Relaxed surfaces of ZnTiN2 (Cm)

Miller indices refer to the conventional cell with roughly a = 11.3 Å, b = 6.5 Å, c = 5.2 Å, beta = 90.2°. A slab's termination, or an adsorbate's site, needn't be the most stable one. Unless it was free, the lattice is the bulk crystal's, which may come from another functional.

A (110) slab (16 N, 8 Ti and 8 Zn atoms), relaxed in r2SCAN+rVV10 with the first 16 atoms held:
32
Lattice="5.1261 0 0 0.0187 6.5251 0 0 0 24.2086" pbc="T T F"
N 1.886 0.769 10.133
Ti 5.123 0.801 10.218
Ti 0.048 4.034 10.197
N 1.873 4.022 10.19
N 4.624 2.397 11.098
Zn 2.517 5.638 11.136
Zn 2.575 2.423 11.16
N 4.581 5.696 11.169
Zn 0.09 2.365 13.039
N 2.09 2.447 13.087
N 1.905 5.574 13.071
Ti 5.142 5.665 13.057
N 4.624 0.688 14.018
Zn 2.575 0.755 14.01
Ti 2.532 3.984 13.987
N 4.53 4.079 14.042
N 1.803 2.396 7.361
Ti 0.015 2.461 7.379
N 2.087 5.797 7.401
Zn 0.213 5.707 7.694
Ti 2.483 0.796 8.267
N 4.506 0.901 8.31
N 4.593 4 8.275
Zn 2.545 4.081 8.285
N 1.927 3.974 15.814
N 1.883 0.702 15.92
Ti 0.024 0.719 15.975
Ti 5.133 3.996 15.981
Zn 2.68 2.318 16.536
Zn 2.708 5.622 16.547
N 4.574 2.374 16.729
N 4.604 5.601 16.781

A (010) slab (32 N, 16 Ti and 16 Zn atoms), relaxed in r2SCAN+rVV10:
64
Lattice="5.1261 0 0 0.0374 11.263 0 0 0 27.8909" pbc="T T F"
N 1.832 7.419 7.337
Ti 5.133 7.533 7.33
N 4.619 9.264 7.412
Zn 2.682 9.151 7.646
Ti 2.498 6.476 8.931
N 4.512 6.633 8.94
N 1.922 10.34 8.924
Ti 0.066 10.369 8.936
N 2.06 4.747 8.991
N 4.576 0.902 9.159
Zn 2.664 0.775 9.329
Zn 0.179 4.812 9.283
N 1.895 7.468 10.533
Zn 2.569 3.78 10.647
Ti 5.136 7.556 10.609
Zn 2.595 9.393 10.65
N 4.655 9.37 10.561
Ti 5.124 1.892 10.651
N 4.587 3.741 10.723
N 1.899 1.85 10.764
Zn 2.501 6.555 12.25
N 4.504 1.048 12.346
Ti 0.026 4.697 12.328
N 1.851 4.683 12.303
N 4.571 6.631 12.255
Zn 0.09 10.331 12.266
N 2.096 10.415 12.27
Ti 2.516 0.936 12.352
N 1.876 1.848 13.937
N 4.604 3.744 13.93
Ti 5.13 7.557 13.907
Zn 2.572 9.428 13.936
Ti 5.111 1.925 13.984
Zn 2.553 3.797 13.955
N 1.895 7.479 13.953
N 4.623 9.376 13.961
Ti 2.535 6.568 15.539
N 4.522 6.679 15.545
Zn 2.483 0.924 15.641
N 4.552 0.999 15.636
Zn 0.071 4.7 15.625
N 2.078 4.783 15.62
Ti 0.044 10.329 15.563
N 1.869 10.315 15.587
N 1.918 7.482 17.127
Zn 2.576 3.761 17.241
Ti 5.142 7.523 17.24
Zn 2.587 9.412 17.244
N 4.606 9.373 17.167
Ti 5.118 1.924 17.282
N 4.636 3.739 17.33
N 1.876 1.836 17.358
Zn 2.683 6.406 18.562
Zn 0.197 10.443 18.608
N 4.595 6.534 18.732
N 2.078 10.378 18.9
Ti 2.479 0.844 18.96
N 4.493 1.002 18.951
Ti 0.047 4.738 18.955
N 1.903 4.708 18.967
Zn 2.664 3.519 20.245
N 4.601 3.632 20.479
N 1.813 1.787 20.554
Ti 5.114 1.902 20.561

A (001) slab (16 N, 8 Ti and 8 Zn atoms), relaxed in r2SCAN+rVV10 with the first 16 atoms held:
32
Lattice="6.5252 0 0 -3.1954 5.6892 0 0 0 23.0061" pbc="T T F"
N 2.399 0.443 9.848
N 0.847 3.324 9.825
N 4.118 3.381 9.848
N 5.797 0.426 10.042
Zn -0.75 2.352 10.53
Zn 2.465 2.376 10.464
Ti -2.385 5.215 10.478
Zn 0.912 5.191 10.53
N 2.528 2.339 12.527
N -2.284 5.156 12.476
N -0.771 2.411 12.58
N 0.85 5.18 12.58
Ti 2.499 0.451 13.084
Ti 0.868 3.311 13.126
Ti 4.16 3.29 13.084
Zn 5.725 0.469 13.168
N -0.776 2.426 7.541
N 2.495 2.359 7.461
N 0.835 5.178 7.541
N -2.326 5.181 7.588
Ti 2.458 0.466 7.894
Zn 5.697 0.484 7.879
Ti 0.864 3.313 7.907
Ti 4.127 3.318 7.894
N 0.87 3.31 15.024
N 2.445 0.44 15.054
N 4.143 3.342 15.054
N 5.824 0.41 15.316
Zn -0.744 2.325 15.408
Zn 2.5 2.356 15.381
Zn 0.938 5.199 15.408
Ti -2.317 5.175 15.593

A (11-1) slab (24 N, 12 Ti and 12 Zn atoms), relaxed in r2SCAN+rVV10 with the first 21 atoms held:
48
Lattice="6.5252 0 0 3.1807 7.6516 0 0 0 26.7103" pbc="T T F"
Ti 4.056 0.341 11.161
Zn 0.83 0.41 11.212
N 5.69 6.942 11.43
N 8.824 6.855 11.369
Zn 4.075 3.443 11.737
Zn 7.29 3.469 11.803
N 4.141 1.595 12.576
N 0.742 1.712 12.731
Ti 5.672 5.92 13.088
Ti 8.905 5.876 13.071
N 4.012 4.798 13.294
N 7.31 4.886 13.285
Ti 5.729 1.336 13.658
Zn 2.433 1.353 13.712
N 5.679 7.146 14.44
N 8.932 7.204 14.419
Ti 4.041 3.769 14.973
Zn 7.341 3.838 15.023
N 5.629 2.631 15.181
N 2.494 2.718 15.241
Zn 4.06 6.87 15.549
Ti 7.33 4.468 7.423
N 2.34 3.428 7.621
N 5.807 3.438 7.566
Zn 4.087 4.254 7.64
Zn 4.099 7.574 8.528
N 7.358 5.723 8.752
N 3.987 5.807 8.775
Ti 2.454 2.471 9.267
Ti 5.666 2.471 9.257
N 4.032 1.426 9.51
N 0.816 1.475 9.456
Ti 2.37 5.542 9.841
Zn 5.706 5.572 9.931
N 5.693 3.709 10.596
N 2.433 3.817 10.62
Zn 7.276 6.89 15.662
N 4.107 5.038 16.388
N 7.249 5.125 16.608
Ti 2.503 1.59 16.944
Ti 5.683 1.597 16.924
N 4.129 0.621 17.027
N 0.804 0.677 16.983
Zn 2.439 4.464 17.289
Ti 5.67 4.752 17.458
N 5.684 3.089 18.228
N 2.606 2.846 18.329
Zn 7.391 2.739 18.794
